Relaxed crystal structures

TlBaBiF6 (Cmcm), relaxed in r2SCAN:
{"group": "Cmcm", "cell": {"a": 6.373, "b": 17.212, "c": 6.019}, "sites": [["Tl", "4c", 0, 0.078, 0.25], ["Ba", "4c", 0, 0.7518, 0.25], ["Bi", "4c", 0, 0.4181, 0.25], ["F", "8e", 0.2969, 0, 0], ["F", "16h", 0.2155, 0.3372, 0.0291]]}

TlPbLaF6 (Cmcm), relaxed in r2SCAN:
{"group": "Cmcm", "cell": {"a": 6.383, "b": 17.385, "c": 5.851}, "sites": [["Tl", "4c", 0, 0.084, 0.25], ["Pb", "4c", 0, 0.7473, 0.25], ["La", "4c", 0, 0.4162, 0.25], ["F", "8e", 0.2951, 0, 0], ["F", "16h", 0.2138, 0.3317, 0.0123]]}

TlBaPbF5 (Ama2), relaxed in r2SCAN:
{"group": "Ama2", "cell": {"a": 6.146, "b": 17.909, "c": 6.116}, "sites": [["Tl", "4b", 0.25, 0.0765, 0], ["Ba", "4b", 0.25, 0.7489, -0.0232], ["Pb", "4b", 0.25, 0.4095, -0.0305], ["F", "4a", 0, 0, 0.3017], ["F", "8c", 0.0087, 0.3337, 0.22], ["F", "8c", 0.0169, 0.3396, 0.7379]]}

TlPbLaF6 (Imm2), relaxed in r2SCAN:
{"group": "Imm2", "cell": {"a": 4.18, "b": 6.25, "c": 12.418}, "sites": [["La", "2a", 0, 0, 0], ["Tl", "2a", 0, 0, 0.667], ["Pb", "2a", 0, 0, 0.3299], ["F", "4d", 0, 0.2905, 0.4935], ["F", "4d", 0, 0.2096, 0.1621], ["F", "4d", 0, 0.26, 0.8523]]}

Tl2ThF6 (P-62m), relaxed in r2SCAN:
{"group": "P-62m", "cell": {"a": 6.87, "c": 3.842}, "sites": [["Th", "1a", 0, 0, 0], ["Tl", "2d", "1/3", "2/3", 0.5], ["F", "3f", 0.6674, 0, 0], ["F", "3g", 0.2197, 0, 0.5]]}

TlPbLaF6 (P-6), relaxed in r2SCAN:
{"group": "P-6", "cell": {"a": 6.645, "c": 3.814}, "sites": [["La", "1a", 0, 0, 0], ["Tl", "1d", "1/3", "2/3", 0.5], ["Pb", "1f", "2/3", "1/3", 0.5], ["F", "3j", 0.3976, 0.3471, 0], ["F", "3k", 0.2378, 0.0035, 0.5]]}

Tl2Ba2Pb3F12 (C2/m), relaxed in r2SCAN:
{"group": "C2/m", "cell": {"a": 18.23, "b": 4.259, "c": 10.615, "beta": 111.26}, "sites": [["Pb", "2a", 0, 0, 0], ["Pb", "4i", 0.7093, 0, 0.1277], ["Ba", "4i", 0.4284, 0, 0.2872], ["Tl", "4i", 0.1433, 0, 0.4269], ["F", "4i", 0.572, 0, 0.9676], ["F", "4i", 0.2831, 0, 0.0882], ["F", "4i", 0.1444, 0, 0.1556], ["F", "4i", 0.0043, 0, 0.2446], ["F", "4i", 0.8485, 0, 0.3097], ["F", "4i", 0.5745, 0, 0.4636]]}

Tl2Sr3Pb2F12 (C2/m), relaxed in r2SCAN:
{"group": "C2/m", "cell": {"a": 18.061, "b": 4.134, "c": 10.303, "beta": 113.44}, "sites": [["Sr", "2a", 0, 0, 0], ["Pb", "4i", 0.7133, 0, 0.1343], ["Sr", "4i", 0.4339, 0, 0.2859], ["Tl", "4i", 0.1447, 0, 0.4425], ["F", "4i", 0.5695, 0, 0.9617], ["F", "4i", 0.2883, 0, 0.0946], ["F", "4i", 0.1454, 0, 0.1632], ["F", "4i", 0.0048, 0, 0.2485], ["F", "4i", 0.8615, 0, 0.3033], ["F", "4i", 0.5716, 0, 0.4735]]}

Tl2Sr3Pb2F12 (C2/m), relaxed in r2SCAN:
{"group": "C2/m", "cell": {"a": 18.148, "b": 4.127, "c": 10.118, "beta": 110.88}, "sites": [["Sr", "2a", 0, 0, 0], ["Tl", "4i", 0.7124, 0, 0.1405], ["Pb", "4i", 0.4356, 0, 0.2921], ["Sr", "4i", 0.1453, 0, 0.4263], ["F", "4i", 0.5646, 0, 0.9527], ["F", "4i", 0.1395, 0, 0.1765], ["F", "4i", 1.0039, 0, 0.2538], ["F", "4i", 0.8665, 0, 0.3391], ["F", "4i", 0.5669, 0, 0.4511], ["F", "4i", 0.7146, 0, 0.3967]]}

Tl2Sr3Pb2F12 (Cm), relaxed in r2SCAN:
{"group": "Cm", "cell": {"a": 18.089, "b": 4.105, "c": 10.441, "beta": 113.86}, "sites": [["Pb", "2a", 0, 0, 0], ["Sr", "2a", 0.7141, 0, 0.1239], ["Pb", "2a", 0.2837, 0, 0.8591], ["Sr", "2a", 0.4295, 0, 0.2838], ["Sr", "2a", 0.5641, 0, 0.7095], ["Tl", "2a", 0.1418, 0, 0.4413], ["Tl", "2a", 0.8529, 0, 0.5578], ["F", "2a", 0.5716, 0, 0.9571], ["F", "2a", 0.4287, 0, 0.0395], ["F", "2a", 0.2861, 0, 0.0856], ["F", "2a", 0.712, 0, 0.8901], ["F", "2a", 0.1581, 0, 0.1785], ["F", "2a", 0.8579, 0, 0.8347], ["F", "2a", 0.0004, 0, 0.2507], ["F", "2a", 0.9933, 0, 0.7477], ["F", "2a", 0.8526, 0, 0.2981], ["F", "2a", 0.1359, 0, 0.6918], ["F", "2a", 0.5675, 0, 0.4707], ["F", "2a", 0.4253, 0, 0.5222]]}

Tl2Sr3Pb2F12 (Cm), relaxed in r2SCAN:
{"group": "Cm", "cell": {"a": 14.02, "b": 4.087, "c": 12.441, "beta": 99.61}, "sites": [["Pb", "2a", 0.01, 0, 0], ["Sr", "2a", 0.57, 0, 0.2884], ["Sr", "2a", 0.4496, 0, 0.7109], ["Pb", "2a", 0.1575, 0, 0.5731], ["Sr", "2a", 0.8636, 0, 0.4266], ["Tl", "2a", 0.7434, 0, 0.8582], ["Tl", "2a", 0.2776, 0, 0.1451], ["F", "2a", 0.4631, 0, 0.0952], ["F", "2a", 0.5575, 0, 0.9056], ["F", "2a", 0.0372, 0, 0.3929], ["F", "2a", 0.9793, 0, 0.6045], ["F", "2a", 0.0973, 0, 0.1855], ["F", "2a", 0.9231, 0, 0.8143], ["F", "2a", 0.6235, 0, 0.6854], ["F", "2a", 0.3963, 0, 0.319], ["F", "2a", 0.6884, 0, 0.4635], ["F", "2a", 0.3352, 0, 0.5332], ["F", "2a", 0.2769, 0, 0.7477], ["F", "2a", 0.7443, 0, 0.2546]]}

Tl2Sr3Pb2F12 (C2/m), relaxed in PBEsol:
{"group": "C2/m", "cell": {"a": 18.136, "b": 4.105, "c": 10.029, "beta": 110.48}, "sites": [["Sr", "2a", 0, 0, 0], ["Tl", "4i", 0.7119, 0, 0.1392], ["Pb", "4i", 0.4367, 0, 0.2933], ["Sr", "4i", 0.1461, 0, 0.4278], ["F", "4i", 0.5646, 0, 0.9522], ["F", "4i", 0.1392, 0, 0.1761], ["F", "4i", 0.0053, 0, 0.2553], ["F", "4i", 0.8645, 0, 0.3335], ["F", "4i", 0.5686, 0, 0.4535], ["F", "4i", 0.7147, 0, 0.3979]]}
